Relaxed structures: amorphous B69Si26P5 oxide

A learned potential made each cell by melting and quenching, and DFT then relaxed it at 0 K.

A cell of the glass, with its volume free (B26O64P2Si10), relaxed in r2SCAN+rVV10:
102
Lattice="10.8563 0 0 0 10.8563 0 0 0 10.8563" pbc="T T T"
O 1.733 5.685 0.045
O 8.419 7.088 0.206
B 7.867 8.332 0.217
B 1.448 4.356 0.259
B 0.802 6.658 0.329
O 5.129 9.615 0.305
Si 5.618 2.542 0.388
O 7.241 2.493 0.383
O 4.921 6.372 0.472
Si 8.765 2.93 0.612
O 8.91 4.527 0.627
Si 9.102 6.023 1.217
O 10.684 6.346 1.244
B 6.168 9.733 1.159
O 1.903 3.669 1.332
O 7.08 8.714 1.281
O 10.036 9.495 1.342
B 3.996 6.391 1.486
O 6.295 0.027 1.904
O 9.442 2.188 1.896
O 5.205 2.632 1.955
O 3.584 5.221 2.044
O 3.577 7.59 1.953
B 9.276 10.023 2.139
B 2.786 4.159 2.283
O 8.497 6.071 2.728
B 7.245 0.436 2.783
O 8.443 10.612 2.946
O 7.06 4.191 2.976
B 3.223 8.32 3.047
B 10 2.304 3.132
Si 6.145 2.87 3.254
O 7.131 1.595 3.476
O 2.848 3.495 3.467
B 7.742 5.249 3.521
O 1.945 8.32 3.499
O 4.179 9.146 3.617
O 9.974 3.574 3.71
O 10.554 1.249 3.805
B 5.338 8.687 4.165
O 5.481 7.339 4.374
O 6.344 9.565 4.45
O 5.224 3.023 4.552
Si 3.824 3.836 4.718
O 0.808 5.188 4.666
O 4.203 5.396 4.702
B 1.315 8.11 4.688
O 10.852 8.537 4.741
O 8.484 8.554 4.748
O 7.651 5.495 4.875
P 10.778 4.083 4.993
B 7.543 9.459 5.121
B 4.958 6.388 5.204
B 9.676 8.028 5.176
Si 0.115 1.237 5.405
O 0.54 2.808 5.604
O 1.995 7.514 5.706
O 1.454 0.427 5.76
O 3.157 3.319 6.05
O 9.66 4.377 6.041
O 9.628 6.962 6.029
Si 8.673 5.668 6.12
O 7.73 10.306 6.164
O 9.733 0.685 6.251
O 5.249 6.42 6.543
O 3.317 10.276 6.647
B 2.496 0.502 6.65
O 4.928 8.7 6.945
B 8.795 10.783 6.887
B 1.868 7.123 7.005
B 5.592 7.563 7.237
B 2.877 2.884 7.301
O 2.253 5.858 7.359
O 2.74 1.54 7.516
B 4.271 9.775 7.475
O 7.966 5.568 7.551
O 1.419 8.012 7.933
O 6.613 7.464 8.129
O 0.194 2.272 8.191
B 3.026 5.152 8.223
O 8.813 10.512 8.222
O 2.884 3.778 8.333
B 7.07 6.168 8.373
O 4.535 10.241 8.713
O 9.858 8.476 8.815
O 3.975 5.775 8.985
B 8.864 9.404 9.024
Si 0.576 8.594 9.165
O 0.918 10.168 9.325
O 6.577 5.487 9.429
P 0.149 2.396 9.634
O 7.975 9.252 10.05
B 1.592 0.163 10.133
Si 5.099 5.364 10.081
O 9.558 2.283 10.199
O 0.622 3.791 10.175
Si 4.361 10.697 10.241
O 5.032 1.285 10.449
O 1.039 1.394 10.448
O 4.98 3.828 10.527
O 0.902 7.842 10.545
O 2.805 10.718 10.658

A cell of the glass, with its volume free (B26O64P2Si10), relaxed in r2SCAN+rVV10:
102
Lattice="10.973 0 0 0 10.973 0 0 0 10.973" pbc="T T T"
O 10.632 3.234 0.186
O 9.69 0.865 0.281
O 6.792 6.286 0.592
O 5.811 1.451 0.768
Si 1.094 3.578 0.838
Si 1.874 6.6 0.921
B 4.609 9.98 0.87
B 6.65 2.523 0.994
O 1.215 5.16 0.987
O 7.991 2.327 1.103
O 6.098 3.765 1.093
O 3.338 10.093 1.244
B 8.856 1.283 1.285
O 0.737 7.61 1.576
O 5.598 9.349 1.605
Si 6.484 5.2 1.746
O 3.257 6.617 1.745
O 1.937 0.659 2.322
O 1.269 2.91 2.296
O 10.485 9.614 2.324
O 8.895 0.688 2.52
B 2.772 10.468 2.522
O 7.773 4.961 2.679
O 5.232 5.666 2.66
P 0.629 8.627 2.708
B 6.329 9.578 2.705
B 2.061 1.897 2.824
B 3.931 6.045 2.795
O 1.916 9.284 3.006
B 9.025 5.233 3.084
O 9.49 6.54 3.109
O 7.227 8.637 3.142
Si 9.771 10.661 3.402
O 9.853 4.235 3.514
O 6.24 10.728 3.486
O 3.661 10.589 3.601
O 2.887 2.3 3.839
O 1.027 5.262 3.891
O 3.337 5.895 4.026
O 0.184 7.941 4.035
B 0.092 4.291 4.168
B 10.121 7.03 4.2
O 10.859 0.414 4.323
B 7.792 8.968 4.36
O 8.904 9.753 4.422
Si 4.929 10.95 4.435
B 2.122 5.693 4.616
B 3.808 2.384 4.825
O 4.855 1.512 4.967
O 0.344 3.391 5.154
O 9.662 6.656 5.428
O 7.285 8.486 5.529
B 0.303 0.441 5.636
O 3.625 3.423 5.713
O 5.071 9.904 5.674
O 1.92 6.042 5.921
B 10.509 2.734 6.03
O 1.07 10.436 6.156
O 10.889 1.478 6.438
Si 6.155 9.075 6.531
O 9.399 3.304 6.565
B 4.304 4.128 6.653
B 9.838 7.134 6.688
O 10.716 8.142 6.933
O 5.608 3.862 6.98
B 2.636 6.015 7.079
O 7.517 1.544 7.266
O 3.658 5.143 7.317
O 5.502 7.822 7.307
B 1.622 10.305 7.411
O 6.82 10.053 7.633
O 2.827 10.865 7.647
O 9.115 6.564 7.735
O 4.927 0.912 7.797
Si 8.483 2.738 7.786
B 6.36 4.465 7.964
Si 6.482 0.599 8.071
O 2.297 6.889 8.078
B 3.634 0.817 8.22
B 0.121 8.535 8.194
O 7.568 3.956 8.322
O 1.023 9.529 8.377
O 5.935 5.551 8.645
Si 5.589 7.112 8.752
O 9.414 2.22 8.984
O 3.204 1.721 9.148
O 10.779 5.365 9.218
P 9.847 6.478 9.155
B 2.864 7.084 9.32
O 10.508 7.918 9.293
O 4.189 7.299 9.525
O 6.742 0.869 9.651
O 0.858 1.43 9.659
O 6.814 7.693 9.656
B 2.088 2.02 9.875
Si 10.374 1.935 10.223
O 8.761 6.452 10.269
O 2.043 7.119 10.399
B 7.439 6.82 10.506
O 5.042 10.493 10.619
B 5.863 0.604 10.667
O 2.252 2.999 10.819

A cell of the glass, with its volume free (B26O62P2Si9), relaxed in r2SCAN+rVV10:
99
Lattice="10.9668 0 0 0 10.9668 0 0 0 10.9668" pbc="T T T"
O 2.927 7.415 0.067
O 1.106 8.928 0.199
B 6.824 5.125 0.43
O 5.339 9.535 0.417
B 2.392 8.598 0.484
B 6.703 9.667 0.628
O 6.14 6.303 0.704
Si 0.078 10.104 0.653
O 10.411 4.859 0.946
Si 0.907 4.187 0.972
O 7.836 4.736 1.259
O 3.129 9.404 1.309
O 0.864 0.304 1.439
O 2.009 5.263 1.532
O 9.106 7.053 1.505
B 4.472 9.595 1.468
O 7.333 8.987 1.619
B 5.26 6.202 1.728
O 9.949 9.519 1.663
Si 9.169 5.457 1.783
O 0.928 2.877 1.896
O 4.922 4.923 2.115
Si 8.789 8.513 2.122
Si 1.342 1.445 2.442
O 4.782 7.302 2.37
O 2.951 1.313 2.656
O 4.948 10.039 2.669
B 1.842 5.806 2.782
O 8.724 1.764 2.894
B 3.892 2.179 3.112
B 4.475 4.527 3.332
O 2.63 6.78 3.312
B 3.779 7.501 3.295
O 5.181 1.75 3.361
O 3.588 3.48 3.382
O 9.397 5.299 3.394
O 0.778 5.329 3.502
O 8.764 8.501 3.752
O 0.68 1.339 3.942
B 10.566 5.904 3.863
B 4.657 9.659 3.942
O 3.964 8.511 4.21
P 8.638 1.578 4.331
O 4.896 5.183 4.443
O 10.54 7.081 4.519
Si 5.648 1.062 4.74
B 9.545 7.991 4.746
O 9.565 0.424 4.92
O 7.262 1.114 4.899
O 0.661 9.938 4.929
O 5.081 10.514 4.941
P 0.184 0.338 5.024
O 9.103 2.79 5.208
O 7.273 4.247 5.708
B 4.389 5.133 5.713
B 8.607 3.953 5.77
O 3.055 5.329 5.872
O 5.013 1.921 5.964
O 9.331 8.316 6.068
O 0.43 1.085 6.394
O 2.698 1.805 6.381
O 9.481 4.776 6.394
O 0.853 4.955 6.489
O 6.9 7.972 6.483
B 3.975 1.495 6.766
B 6.427 4.235 6.78
O 5.215 4.89 6.772
B 8.258 8.167 6.83
B 2.178 4.964 6.852
B 1.521 1.629 7.055
B 10.658 4.572 7.086
O 4.214 0.719 7.844
O 4.268 9.382 7.819
O 6.793 3.554 7.9
B 6.814 7.92 7.889
B 4.952 10.542 7.996
O 2.559 4.579 8.091
O 8.156 8.103 8.24
O 1.376 2.045 8.332
O 10.583 4.005 8.317
B 4.468 8.155 8.371
O 6.276 10.561 8.355
O 5.731 7.672 8.642
O 3.38 7.432 8.729
O 8.652 0.726 8.935
O 4.396 3.403 9.047
B 3.56 4.484 9.023
Si 0.419 2.971 9.266
Si 6 3.278 9.298
Si 7.151 0.424 9.452
B 9.771 0.783 9.739
O 6.354 1.79 9.799
B 3.295 6.747 9.921
O 10.335 2.002 10
O 3.643 5.433 10.001
O 6.504 4.386 10.324
O 10.318 10.628 10.276
O 1.263 3.742 10.414
O 7.387 10.511 10.785

A cell of the glass, with its volume free (B26O64P2Si10), relaxed in r2SCAN+rVV10:
102
Lattice="11.077 0 0 0 11.077 0 0 0 11.077" pbc="T T T"
O 8.47 9.212 0.267
B 7.293 5.418 0.639
B 9.425 1.048 0.714
O 9.028 2.346 0.778
B 2.1 4.142 0.944
O 8.261 6.307 1.048
O 3.685 0.808 1.232
O 2.682 2.949 1.266
O 6.351 4.963 1.516
B 3.719 2.139 1.592
O 9.925 0.427 1.857
B 8.291 2.642 1.905
O 1.449 4.914 1.87
O 7.063 2.074 1.989
O 4.792 2.618 2.279
O 10.227 7.466 2.441
Si 8.717 6.939 2.46
B 10.997 0.765 2.618
B 5.898 1.88 2.654
B 5.853 4.938 2.789
O 7.63 8.141 2.844
O 0.239 2.075 2.899
O 8.796 3.466 2.858
O 4.703 5.644 3.045
O 0.744 10.844 3.054
B 1.265 4.782 3.226
O 1.459 8.286 3.275
O 3.76 8.035 3.538
O 5.776 0.911 3.591
B 1.372 2.371 3.629
B 2.655 8.83 3.575
B 1.928 0.058 3.679
O 8.59 5.901 3.688
Si 0.225 7.352 3.665
O 6.521 4.346 3.84
O 1.647 3.665 3.926
O 0.72 5.818 3.912
O 2.843 10.149 3.881
Si 8.147 4.381 4.025
B 6.703 0.056 4.082
O 2.208 1.359 4.056
O 6.257 9.789 4.083
Si 4.513 6.791 4.163
P 7.021 8.46 4.237
O 7.963 0.406 4.44
O 6.009 7.353 4.564
O 10.629 7.831 5.03
O 8.069 8.5 5.279
O 8.676 3.992 5.482
O 3.833 6.297 5.527
O 10.029 11.043 5.512
B 8.659 11.038 5.562
O 4.659 4.283 6.422
B 11.05 11.02 6.423
O 6.328 2.398 6.501
O 0.905 10 6.47
B 4.148 5.544 6.626
Si 10.241 7.569 6.58
O 7.936 10.539 6.599
O 9.495 6.155 6.713
Si 9.34 4.567 6.849
B 8.058 9.153 6.846
O 10.773 3.874 7.096
O 0.108 1.057 7.216
P 5.346 3.138 7.27
O 9.351 8.724 7.265
O 0.557 7.599 7.417
O 6.955 8.546 7.494
Si 1.345 8.989 7.677
B 1.224 1.521 7.833
O 4.131 2.31 7.766
O 2.904 8.524 7.81
O 2.372 0.787 7.916
O 3.93 6.016 7.87
B 0.597 3.901 8.117
O 8.43 4.233 8.148
O 6.781 6.257 8.128
O 1.274 2.756 8.438
B 7.091 7.565 8.418
B 3.48 1.358 8.497
O 5.858 3.846 8.575
Si 3.446 7.298 8.735
O 0.894 5.069 8.763
Si 7.124 4.851 8.857
O 0.969 9.701 9.058
O 4.728 7.832 9.596
O 3.864 0.986 9.741
O 2.335 6.679 9.744
O 7.614 7.833 9.658
B 1.764 5.424 9.762
B 0.788 10.046 10.345
O 7.284 4.961 10.444
B 4.915 8.88 10.464
B 7.405 8.737 10.64
O 9.316 0.254 10.697
O 2.098 4.525 10.725
O 3.846 9.649 10.825
Si 3.245 0.063 10.941
O 6.14 9.156 11.001
O 10.802 9.496 11.01
B 9.542 9.98 11.016
O 1.629 10.95 10.957

A cell of the glass, with its volume free (B26O64P2Si10), relaxed in r2SCAN+rVV10:
102
Lattice="10.8903 0 0 0 10.8903 0 0 0 10.8903" pbc="T T T"
P 3.806 1.55 0.257
B 6.402 5.158 0.381
O 5.06 7.544 0.377
O 10.276 5.332 0.647
B 1.503 2.706 0.849
O 7.687 5.018 0.773
O 9.541 0.86 0.911
O 5.067 1.26 0.927
O 1.858 8.749 0.86
B 4.578 6.427 0.961
O 2.72 2.169 1.225
O 5.403 5.408 1.298
O 6.619 9.677 1.311
B 0.445 5.019 1.396
O 3.236 6.309 1.352
O 1.18 3.89 1.464
B 9.094 1.296 2.142
O 0.939 6.065 2.218
O 4.059 9.515 2.189
Si 2.514 9.144 2.255
P 2.393 6.305 2.625
Si 5.64 9.577 2.575
O 8.003 0.717 2.699
O 9.774 2.322 2.747
O 1.57 10.195 2.991
O 2.46 7.718 3.199
B 6.792 0.991 3.275
O 6.035 8.171 3.313
O 8.342 6.631 3.41
O 5.915 10.859 3.514
O 6.473 2.264 3.61
O 9.354 4.483 3.595
O 2.869 5.219 3.582
B 8.237 5.277 3.624
B 9.799 3.193 3.802
O 6.991 4.805 3.903
O 10.329 10.198 3.911
Si 7.4 7.766 4.105
B 0.759 9.946 4.083
O 8.281 9.103 4.212
O 4.663 3.938 4.502
B 3.962 5.077 4.507
Si 6.246 3.526 4.552
B 9.317 9.787 4.746
O 10.33 2.859 5.005
O 1.549 1.781 5.245
O 1.291 9.347 5.2
O 3.095 10.84 5.167
O 4.184 6.125 5.294
B 2.642 9.602 5.435
O 6.993 7.244 5.558
B 2.738 1.185 5.677
B 0.331 2.117 5.75
O 3.52 8.613 5.759
O 6.927 3.291 6.008
O 9.427 10.072 6.066
O 7.085 0.943 6.17
Si 3.977 7.246 6.43
O 3.603 1.736 6.538
B 7.515 2.173 6.561
B 6.665 7.035 6.85
B 6.479 10.738 6.767
O 5.168 10.642 6.948
O 10.881 1.745 7.03
B 8.682 9.653 7.137
O 7.316 9.696 7.176
O 5.373 7.234 7.281
O 8.567 2.298 7.426
B 4.281 0.771 7.463
O 2.821 6.761 7.464
O 7.61 6.49 7.661
B 9.757 1.755 7.814
O 3.141 0.064 8.101
O 9.394 9.175 8.193
O 4.742 3.986 8.348
O 5.078 1.598 8.368
B 4.58 2.721 8.858
B 8.173 6.418 8.882
O 9.882 1.206 9.083
Si 2.908 6.95 9.058
B 4.832 4.943 9.312
O 8.855 5.29 9.256
B 2.617 10.7 9.277
O 3.785 8.279 9.393
O 1.502 9.893 9.406
O 3.749 5.701 9.69
O 1.455 7.211 9.715
Si 8.966 8.872 9.725
O 8.147 7.468 9.77
O 6.055 5.058 9.947
O 5.681 9.47 10.039
O 3.859 2.712 10.076
B 4.834 8.445 10.236
O 7.974 9.985 10.317
Si 1.043 8.68 10.351
O 3.11 0.317 10.508
Si 10.041 1.783 10.573
O 10.341 8.731 10.572
O 9.164 3.128 10.651
O 0.736 2.108 10.806
Si 9.002 4.703 10.75
B 6.746 9.746 10.868

A cell of the glass, with its volume free (B27O63PSi10), relaxed in r2SCAN+rVV10:
101
Lattice="10.9214 0 0 0 10.9214 0 0 0 10.9214" pbc="T T T"
O 5.029 0.871 0.046
O 3.181 7.797 0.003
O 10.601 2.366 0.094
O 5.495 7.207 0.201
B 4.521 8.155 0.208
B 5.791 1.975 0.269
Si 1.16 2.993 0.277
O 4.876 9.48 0.272
Si 0.123 5.785 0.429
O 8.793 0.919 0.552
B 4.356 10.712 0.554
B 8.437 4.882 0.654
O 1.096 4.507 0.798
B 8.618 10.499 0.772
O 7.182 5.625 0.856
O 1.043 7.069 0.862
B 9.833 1.698 1.008
B 2.357 7.412 1.021
O 9.593 5.689 1.099
B 6.209 6.489 1.137
O 2.106 2.032 1.179
O 3.208 10.816 1.288
O 5.858 2.61 1.467
O 8.389 3.618 1.478
B 2.227 0.762 1.682
O 8.356 9.959 1.999
O 10.306 1.526 2.298
Si 7.128 3.169 2.344
O 2.947 7.418 2.272
O 5.783 6.667 2.459
O 1.364 0.243 2.618
O 9.993 8.024 2.822
B 0.038 0.487 2.899
Si 9.223 9.382 3.226
B 0.119 7.338 3.326
O 7.47 1.924 3.359
O 6.6 4.304 3.385
O 0.133 5.972 3.406
B 2.516 7.696 3.52
Si 6.45 5.874 3.693
O 10.288 10.507 3.688
O 1.223 7.999 3.819
O 5.478 0.86 4.144
O 0.686 3.82 4.093
O 7.821 6.649 4.111
B 6.688 1.508 4.375
B 0.092 5.025 4.358
O 3.446 7.689 4.54
O 8.251 8.999 4.465
B 1.24 2.714 4.601
O 2.626 2.588 4.711
O 3.451 4.855 4.694
O 3.834 10.194 4.779
B 7.833 7.771 4.9
O 5.522 6 5.027
B 4.656 0.293 5.051
O 0.529 1.645 5.065
B 3.489 3.57 5.05
B 4.279 5.727 5.432
O 10.478 5.312 5.592
O 7.023 1.698 5.684
Si 3.804 8.809 5.65
O 8.861 3.609 5.901
O 4.513 3.199 5.978
O 7.427 7.669 6.195
O 5.282 8.671 6.242
O 4.643 0.722 6.418
B 9.588 4.67 6.409
O 9.385 1.141 6.644
Si 0.056 1.316 6.581
Si 8.242 2.275 6.562
O 3.851 6.129 6.673
O 2.721 8.875 6.832
B 6.372 8.181 6.893
P 4.386 2.082 7.041
O 0.763 10.915 7.172
B 2.684 5.851 7.346
O 0.48 2.643 7.45
O 2.326 4.541 7.539
O 2.972 2.048 7.607
B 1.875 8.194 7.649
O 9.401 5.07 7.669
O 1.894 6.834 7.817
O 7.683 2.508 8.064
Si 1.835 3.15 8.15
O 5.31 2.379 8.188
O 6.52 8.207 8.241
B 0.396 10.104 8.214
O 0.925 8.86 8.363
O 8.719 9.087 8.385
B 7.852 8.03 8.615
B 6.588 2.439 8.828
O 8.306 6.889 9.136
Si 9.257 5.578 9.188
O 10.411 10.525 9.162
B 9.286 9.777 9.405
O 1.853 3.038 9.722
O 10.778 5.862 9.733
O 6.563 2.451 10.153
O 8.571 4.517 10.166
O 8.703 9.652 10.635
